Relaxed structures: amorphous Al70Mg24Hf6 oxide

A learned potential made each cell by melting and quenching, and DFT then relaxed it at 0 K.

A cell of the glass, with its volume free (Al30Hf2Mg10O59), relaxed in r2SCAN+rVV10:
101
Lattice="10.3578 0 0 0 10.3578 0 0 0 10.3578" pbc="T T T"
Al 9.62 5.238 0.096
O 7.987 9.079 0.189
O 8.687 6.753 0.314
Mg 5.625 1.685 0.359
Al 2.362 5.485 0.382
Al 2.463 2.567 0.599
O 3.456 4.14 0.628
O 8.441 4.056 0.609
Al 5.224 4.396 0.699
Al 1.987 8.368 0.786
O 5.724 10.179 0.836
Al 6.929 7.164 0.868
O 0.766 5.085 0.963
O 7.725 1.746 1.057
O 3.001 6.954 1.055
Al 7.606 0.007 1.435
O 5.763 5.9 1.365
Al 9.202 8.351 1.453
O 2.842 9.655 1.479
O 0.542 7.819 1.75
O 5.729 3.146 1.845
O 9.347 10.057 1.983
Al 4.463 9.861 2.075
O 1.931 2.299 2.244
O 7.717 7.775 2.404
Mg 0.32 0.955 2.493
Hf 7.991 3.375 2.527
Mg 4.278 6.67 2.565
Mg 0.91 3.992 2.767
O 5.096 8.425 2.926
O 6.871 0.012 3.093
O 4.198 1.007 3.1
O 2.313 5.431 3.148
Al 1.041 6.714 3.084
O 9.711 2.683 3.191
Al 5.276 2.334 3.316
O 10.117 5.565 3.375
Al 6.81 8.638 3.685
Al 2.643 1.67 3.857
O 7.573 4.861 3.89
O 1.445 0.38 3.986
O 6.9 2.348 3.993
O 4.49 3.531 4.305
O 1.297 7.835 4.443
O 4.229 6.167 4.53
Al 3.172 4.725 4.555
Al 7.48 0.687 4.668
O 1.884 3.178 4.66
Al 8.992 5.559 4.666
O 8.057 9.347 4.956
Al 2.013 9.417 4.952
Mg 6.262 4.04 5.097
O 6.308 7.713 5.188
Mg 10.195 2.639 5.293
O 3.766 9.163 5.325
Al 4.599 7.592 5.409
O 9.123 7.088 5.522
O 3.309 1.316 5.639
O 8.732 1.462 5.719
O 9.498 4.437 5.937
O 6.201 0.676 5.972
Al 0.339 7.739 6.052
Al 7.725 8.067 6.215
Al 4.548 0.175 6.258
Al 2.669 2.77 6.446
O 2.936 4.587 6.399
O 1.115 9.32 6.446
O 1.416 6.557 6.9
O 6.531 3.776 6.963
O 0.991 2.73 7.099
Mg 0.687 4.67 7.137
O 4.369 7.209 7.138
Hf 7.927 0.832 7.451
Mg 8.267 4.628 7.505
O 7.347 6.548 7.499
Al 3.194 5.915 7.576
O 7.417 9.198 7.649
O 3.862 2.561 7.85
O 9.921 8.05 7.839
O 4.5 10.19 8.011
Al 5.276 3.602 8.14
Al 5.722 6.655 8.197
Al 0.692 9.578 8.17
O 9.711 0.395 8.35
O 1.775 0.606 8.51
O 8.887 2.782 8.471
O 4.689 5.234 8.508
Al 0.366 1.909 8.591
Al 0.75 6.89 8.578
Al 3.434 1.01 8.729
O 9.941 5.45 8.705
Mg 8.258 7.88 8.928
O 2.168 5.813 9.031
O 6.791 1.248 9.059
Mg 6.05 9.596 9.263
O 1.313 8.38 9.491
O 6.121 7.573 9.638
O 6.11 3.525 9.746
Al 7.816 2.675 9.872
O 1.002 2.64 10.034
O 3.749 1.571 10.336

A cell of the glass, with its volume free (Al28Hf3Mg10O58), relaxed in r2SCAN+rVV10:
99
Lattice="10.141 0 0 0 10.141 0 0 0 10.141" pbc="T T T"
O 10.054 1.85 0.075
Al 4.028 0.227 0.345
O 7.939 0.315 0.361
O 4.066 6.558 0.359
Al 9.036 3.212 0.595
Al 6.52 1.637 0.671
Al 1.591 2.305 0.82
Al 3.215 4.771 0.87
Al 0.496 7.248 0.914
Hf 7.007 8.631 0.89
O 5.679 10.062 1.139
O 7.264 5.828 1.338
O 1.821 5.854 1.312
O 3.222 8.63 1.299
O 0.739 8.952 1.287
Mg 9.614 0.282 1.415
O 7.607 2.924 1.52
O 2.841 3.24 1.794
O 0.097 3.522 2
Mg 6.094 4.284 2.034
Al 4.225 7.197 2.071
O 3.519 0.631 2.212
O 5.51 2.302 2.238
O 9.806 6.408 2.241
O 1.123 1.257 2.278
Al 1.956 9.756 2.348
O 5.771 7.923 2.424
Al 0.724 5.089 2.519
O 4.288 5.284 2.462
O 8.248 8.688 2.47
Al 3.875 2.251 2.828
Mg 8.071 6.757 2.906
Mg 5.212 9.848 3.123
O 8.937 1.047 3.151
Mg 7.272 2.238 3.482
Al 0.035 2.294 3.452
O 3.354 7.269 3.647
Al 3.213 5.539 3.874
Al 8.226 9.763 3.857
O 1.642 4.805 3.976
O 1.506 9.221 4.004
O 6.375 3.864 4.216
O 6.696 0.368 4.257
O 8.867 3.356 4.403
O 3.907 2.574 4.643
O 8.486 6.216 4.726
O 4.049 9.909 4.671
Al 2.931 8.585 4.764
O 0.743 2.107 5.116
Al 7.699 4.71 5.184
O 8.938 8.981 5.217
Al 5.143 3.951 5.529
O 3.772 5.123 5.483
Mg 1.993 3.686 5.704
Mg 0.606 9.668 5.74
Al 3.566 1.162 5.824
Al 9.159 7.352 5.852
O 6.174 5.498 5.996
Al 9.376 2.673 6.078
Mg 6.641 0.311 6.272
O 3.341 7.701 6.25
Al 4.8 6.526 6.425
O 8.285 1.358 6.52
O 0.604 7.643 6.612
O 2.399 10.05 6.585
O 8.287 4.017 6.73
O 5.642 8.131 6.773
O 4.85 0.652 6.95
O 2.839 2.417 7.06
O 1.174 4.835 7.115
O 5.444 3.324 7.246
Al 4.092 9.189 7.195
Mg 2.122 6.485 7.29
O 8.463 7.325 7.487
O 0.095 2.425 7.748
Al 7.054 3.746 7.942
Al 6.949 8.084 7.917
O 4.131 6.083 8.01
Mg 1.587 0.981 8.075
O 7.301 9.748 8.072
O 0.078 9.756 8.246
Al 10.046 7.979 8.323
Hf 8.703 0.968 8.521
Al 0.636 3.977 8.507
Hf 3.97 2.8 8.693
O 6.887 5.214 8.866
O 3.843 9.122 8.976
O 7.573 2.578 9.179
O 1.456 7.35 9.2
Al 5.282 5.879 9.339
O 6.33 7.497 9.468
O 2.062 3.73 9.612
O 5.095 1.557 9.705
O 9.459 4.601 9.663
O 2.601 1.239 9.811
Al 3.03 7.846 9.837
Al 8.154 5.863 9.935
O 9.139 7.399 9.933
O 4.68 4.252 10.018

A cell of the glass, with its volume free (Al30Hf2Mg10O59), relaxed in r2SCAN+rVV10:
101
Lattice="10.363 0 0 0 10.363 0 0 0 10.363" pbc="T T T"
O 5.035 1.922 0.057
O 4.366 7.346 0.14
O 7.985 2.225 0.348
Al 1.235 4.621 0.29
O 9.858 4.945 0.297
O 1.837 3.005 0.413
Al 3.682 3.069 0.433
O 0.549 7.555 0.356
Al 9.638 1.266 0.533
O 0.73 10.349 0.646
Al 5.258 5.97 0.692
O 7.045 6.197 0.706
Al 7.469 7.971 0.89
O 3.612 9.852 1.024
Mg 8.078 4.365 1.128
Al 6.408 2.027 1.189
O 2.04 5.706 1.364
O 9.046 8.73 1.733
O 6.388 3.643 1.862
Al 2.083 10.153 1.866
O 3.872 3.218 2.222
Al 0.194 7.881 2.155
O 6.466 0.743 2.313
O 9.641 1.361 2.3
O 4.779 5.944 2.408
Mg 5.088 9.778 2.418
O 6.606 8.328 2.484
Mg 8.151 10.29 2.804
O 8.899 3.964 2.908
O 1.516 8.774 2.854
Al 5.218 4.309 2.968
Al 1.608 5.394 2.976
O 2.648 0.903 3.204
Al 10.097 2.762 3.24
O 1.308 3.645 3.242
O 0.167 6.456 3.214
Al 2.847 2.737 3.555
Hf 5.669 7.186 3.809
O 6.558 5.311 3.994
O 4.283 8.714 3.952
O 2.644 5.995 4.198
Al 7.977 4.39 4.342
O 4.333 3.843 4.538
Mg 2.491 7.99 4.554
O 8.109 0.136 4.761
O 10.052 2.185 4.935
Al 10.132 6.514 4.942
Al 3.097 0.558 4.953
O 7.353 2.937 5.167
O 4.782 0.776 5.342
O 2.429 2.201 5.272
O 9.266 5.078 5.321
O 9.414 8.042 5.261
Al 3.664 5.28 5.414
Al 8.46 1.648 5.532
O 6.586 8.156 5.486
Mg 5.468 2.545 5.6
O 4.699 6.66 5.706
Al 8.07 9.024 5.665
Mg 4.956 9.313 5.982
O 2.624 9.523 5.969
O 1.076 6.762 6.138
Al 0.946 2.425 6.165
O 2.955 4.895 6.924
O 7.282 5.812 6.972
Al 5.936 6.972 7.006
O 8.799 1.584 7.24
O 0.592 3.792 7.226
Mg 9.011 4.75 7.244
Mg 10.046 7.959 7.211
O 1.177 1.08 7.363
Al 1.315 5.466 7.413
O 8.439 9.307 7.364
O 5.474 3.138 7.457
Al 2.261 9.816 7.755
Al 6.426 4.562 7.883
O 5.75 8.609 7.851
Al 9.93 0.517 8.128
O 10.079 6.185 8.136
O 5.151 5.755 8.203
O 3.803 0.33 8.323
O 0.495 9.334 8.402
O 6.597 0.962 8.537
Al 4.882 1.791 8.59
O 7.846 3.861 8.602
Al 3.731 4.689 8.562
O 2.819 8.382 8.711
Al 7.263 9.609 8.722
Mg 1.494 2.504 8.845
O 3.39 2.914 8.814
Al 8.042 2.136 8.874
O 2.007 5.36 9.143
O 10.049 2 9.325
Hf 4.475 9.127 9.641
O 8.641 7.843 9.745
O 8.843 10.353 9.663
Al 9.67 6.445 9.806
Al 10.055 9.072 10.143
Mg 2.464 7.055 10.219
O 4.4 4.629 10.295
O 6.471 9.139 10.29

A cell of the glass, with its volume free (Al28Hf3Mg10O58), relaxed in r2SCAN+rVV10:
99
Lattice="10.2213 0 0 0 10.2213 0 0 0 10.2213" pbc="T T T"
Al 2.977 3.778 0.152
O 6.778 6.023 0.271
Mg 0.274 6.379 0.345
O 9.463 8.11 0.296
Mg 4.93 9.565 0.314
O 8.373 1.017 0.359
O 4.427 5.073 0.469
O 0.835 10.215 0.496
Mg 10.11 1.981 0.627
Al 7.934 4.628 0.564
Al 2.44 0.755 0.832
O 1.838 5.034 0.84
Al 3.005 6.401 0.807
Al 5.7 2.713 1.017
O 3.917 2.77 1.286
O 1.752 7.614 1.423
O 9.199 5.477 1.528
Al 0.289 8.773 1.58
O 6.793 8.936 1.598
Al 7.456 0.37 1.699
O 6.772 3.943 1.701
O 3.488 9.795 1.823
O 5.922 1.191 1.862
Al 5.62 5.45 1.858
O 4.322 7.004 1.877
O 2.108 1.716 2.414
O 9.677 2.739 2.388
Mg 0.384 4.399 2.619
O 9.375 7.853 2.807
Al 3.31 3.153 2.996
Al 8.582 6.318 2.982
O 6.757 6.425 2.975
O 4.737 4.427 3.134
Hf 3.081 8.118 3.098
O 0.531 9.744 3.093
Mg 4.637 0.487 3.194
O 8.339 0.482 3.214
Al 6.461 8.182 3.212
O 2.044 4.252 3.684
Al 1.649 0.696 3.769
Al 9.2 1.92 3.82
O 5.001 8.904 3.857
Al 9.171 9.245 3.918
O 9.19 5.102 4.11
O 1.611 7.119 4.115
O 3.953 1.989 4.249
O 7.657 8.439 4.503
O 4.043 6.631 4.567
O 2.592 9.631 4.607
Al 5.065 5.201 4.652
O 0.562 1.697 4.799
O 7.963 2.57 5.045
Hf 2.272 5.61 5.211
Al 8.163 4.357 5.277
O 6.621 5.242 5.517
O 9.477 10.004 5.601
O 3.889 4.351 5.716
Mg 4.294 8.303 5.722
Mg 1.279 8.473 5.762
Al 3.964 2.591 5.876
O 9.831 7.529 6.094
Al 6.993 1.678 6.351
Al 0.333 0.959 6.451
Hf 8.16 8.595 6.533
O 6.724 10.205 6.524
O 2.622 7.231 6.588
O 6.019 7.798 6.651
O 5.506 2.58 6.76
O 8.757 4.536 6.903
O 2.747 1.905 6.968
Al 6.644 6.196 7.066
O 4.124 9.615 7.133
O 1.556 4.879 7.246
Mg 9.744 6.151 7.427
O 1.268 9.948 7.404
O 0.274 2.385 7.537
O 7.954 1.976 7.782
Al 2.904 0.318 7.885
O 7.997 6.932 7.914
Al 5.658 9.238 7.854
Al 1.871 3.136 8.042
Al 9.059 3.276 8.051
O 5.601 5.279 8.086
Al 2.219 6.427 8.066
Al 5.216 3.553 8.286
O 8.686 9.585 8.29
O 3.493 3.714 8.653
O 0.719 6.969 8.747
Al 7.733 0.698 8.986
Mg 0.216 9.028 9.036
O 6.122 0.15 9.155
O 3.375 6.742 9.31
O 5.628 8.011 9.279
Al 5.183 6.295 9.506
O 3.341 0.371 9.571
O 6.116 2.921 9.582
O 9.057 3.858 9.671
O 1.625 2.616 9.86
Mg 7.573 7.845 10.026

A cell of the glass, with its volume free (Al30Hf2Mg10O59), relaxed in r2SCAN+rVV10:
101
Lattice="10.4596 0 0 0 10.4596 0 0 0 10.4596" pbc="T T T"
Al 3.28 7.219 0.606
O 1.569 7.772 0.719
O 3.521 3.012 0.799
O 6.792 6.508 0.798
O 0.911 2.453 0.87
Hf 4.594 10.325 1.21
Mg 10.223 3.949 1.278
O 3.377 5.605 1.261
O 8.303 3.236 1.41
O 9.317 6.707 1.465
O 4.464 8.193 1.455
O 2.702 0.4 1.75
Al 2.384 2.11 1.748
Al 6.129 7.772 1.854
O 6.571 9.486 1.874
O 9.22 10.38 1.871
Al 0.533 7.001 1.975
O 0.708 5.264 2.451
O 4.805 0.877 2.935
Mg 7.968 6.004 2.892
Al 7.761 10.307 2.863
Al 8.079 2.982 3.089
Mg 2.683 4.889 3.11
O 0.581 8.36 3.108
Al 10.219 9.885 3.244
O 2.253 2.768 3.361
O 7.349 1.452 3.511
O 6.372 7.098 3.475
O 7.124 4.343 3.612
O 2.594 6.773 3.591
O 9.819 3.267 3.651
Mg 2.981 0.464 3.796
O 0.911 0.553 3.858
Al 0.019 4.929 4.111
Al 0.767 2.259 4.237
Mg 4.411 7.043 4.173
Al 1.863 8.13 4.35
O 8.741 9.687 4.25
Al 5.746 1.168 4.368
O 9.272 6.114 4.485
O 3.349 9.081 4.456
O 4.322 5.003 4.713
Al 5.999 4.383 4.953
O 1.489 4.749 4.984
O 6.224 10.035 5.09
O 5.706 2.711 5.32
O 4.111 0.815 5.476
Mg 6.919 7.051 5.475
Al 4.598 9.442 5.721
O 0.883 8.315 5.787
O 0.573 2.259 5.928
Al 2.951 4.881 5.918
O 5.117 7.674 5.889
Mg 9.923 6.943 6.204
Hf 8.037 10.01 6.222
O 6.761 5.228 6.3
Al 4.518 2.188 6.472
O 3.107 3.219 6.692
O 8.191 7.959 6.654
O 7.598 1.415 6.882
O 3.098 6.257 7.007
Mg 9.448 2.051 7.149
Al 0.879 9.479 7.109
O 9.832 10.377 7.05
Al 1.752 2.112 7.183
O 2.064 0.344 7.294
O 9.148 3.968 7.345
O 4.103 9.232 7.436
O 0.409 5.92 7.556
Al 4.387 7.444 7.634
Al 7.719 4.826 7.753
O 5.01 1.491 8.02
O 6.933 9.726 8.027
Al 3.514 0.109 8.412
O 0.561 2.597 8.438
Al 1.875 6.517 8.365
Al 7.435 8.006 8.365
O 1.272 8.328 8.448
Al 6.782 0.985 8.461
Al 0.034 4.448 8.505
O 5.875 7.141 8.487
O 8.168 6.269 8.76
O 6.939 3.933 9.105
O 2.822 1.704 9.154
O 4.412 4.182 9.293
O 3.411 6.997 9.322
O 1.637 4.977 9.451
O 8.146 1.462 9.562
Al 4.408 2.448 9.717
Mg 5.816 5.537 9.658
Al 1.129 1.642 9.813
O 8.376 8.495 9.857
O 0.503 0.019 9.957
O 9.533 4.277 9.977
Al 1.598 9.121 10.001
O 3.289 9.702 9.964
Al 8.151 3.162 10.123
O 5.444 1.118 10.36
Al 3.073 4.541 10.367
Al 8.395 6.836 10.444
Mg 9.019 10.274 10.373

A cell of the glass, with its volume free (Al28Hf3Mg10O58), relaxed in r2SCAN+rVV10:
99
Lattice="10.4597 0 0 0 10.4597 0 0 0 10.4597" pbc="T T T"
Al 1.866 5.192 0.028
O 9.078 0.252 0.052
O 3.252 7.972 0.126
Al 0.415 0.404 0.287
Hf 6.478 5.451 0.279
O 0.855 9.151 0.523
Al 5.331 2.794 0.688
O 6.692 1.645 0.933
Mg 9.543 6.456 0.933
Al 3.088 0.834 0.975
O 5.61 7.007 1.207
O 3.811 2.317 1.428
Al 10.388 3.107 1.353
Al 2.257 8.548 1.445
O 8.696 8.266 1.492
O 2.541 5.179 1.613
O 6.226 9.378 1.65
O 0.733 1.485 1.688
O 5.469 4.238 1.8
O 10.408 5.145 2.178
Al 6.64 0.492 2.274
O 7.656 5.475 2.284
O 2.816 10.084 2.257
Mg 3.492 3.844 2.602
O 1.998 7.468 2.754
Hf 6.561 7.653 2.837
O 9.372 2.988 2.87
O 8.276 0.376 2.998
Al 1.509 5.716 3.061
Al 9.053 9.204 3.062
Al 9.027 4.711 3.205
Al 6.193 4.444 3.427
Mg 1.271 0.684 3.493
O 0.234 9.417 3.547
O 5.548 0.708 3.552
O 6.934 2.891 3.864
Al 8.42 1.942 3.957
O 2.183 4.395 4.028
O 5.069 8.349 4.042
Mg 3.993 10.012 4.025
O 8.119 8.082 4.051
O 6.116 6.062 4.238
Al 1.28 8.143 4.238
O 4.673 3.815 4.304
O 3.473 1.416 4.621
Al 5.242 2.076 4.647
O 0.681 6.56 4.622
O 8.839 5.009 4.859
O 0.936 1.53 5.236
Al 4.917 7.043 5.187
O 2.427 9.076 5.199
Al 3.357 4.54 5.359
Mg 7.836 6.586 5.426
O 8.733 1.443 5.594
O 3.503 6.253 5.677
Al 2.486 1.764 5.995
Mg 10.332 5.473 6.044
O 5.715 1.867 6.293
Al 10.221 1.124 6.468
O 2.568 3.436 6.588
O 6.032 7.154 6.631
O 0.122 9.847 6.669
Mg 7.264 0.868 6.756
Al 1.826 9.428 6.829
O 7.44 9.441 6.869
O 9.04 6.804 6.963
O 4.768 4.473 7.175
Mg 9.181 8.698 7.241
O 2.705 0.472 7.259
O 7.316 4.8 7.669
Al 5.859 5.693 7.672
Al 6.264 8.61 7.779
Mg 6.059 2.97 7.919
O 0.006 1.839 8.038
O 10.16 4.649 7.978
Al 3.414 3.869 8.11
O 1.838 8.211 8.114
Al 8.735 5.625 8.263
O 4.63 8.884 8.346
O 7.327 1.598 8.547
Mg 3.436 7.149 8.672
O 3.995 2.39 8.814
Al 3.405 0.753 8.866
Al 10.337 3.248 9.007
O 2.844 5.237 9.029
O 9.61 8.435 9.122
O 5.444 6.483 9.191
Al 0.793 8.069 9.518
O 6.975 8.757 9.477
O 5.967 3.76 9.835
O 1.983 0.79 9.994
O 8.299 5.92 9.98
Al 7.98 1.646 10.11
O 4.351 0.145 10.335
O 0.751 6.548 10.347
Al 8.501 9.024 10.314
O 9.17 2.914 10.426
O 0.978 3.663 10.389
Hf 5.142 8.694 10.431
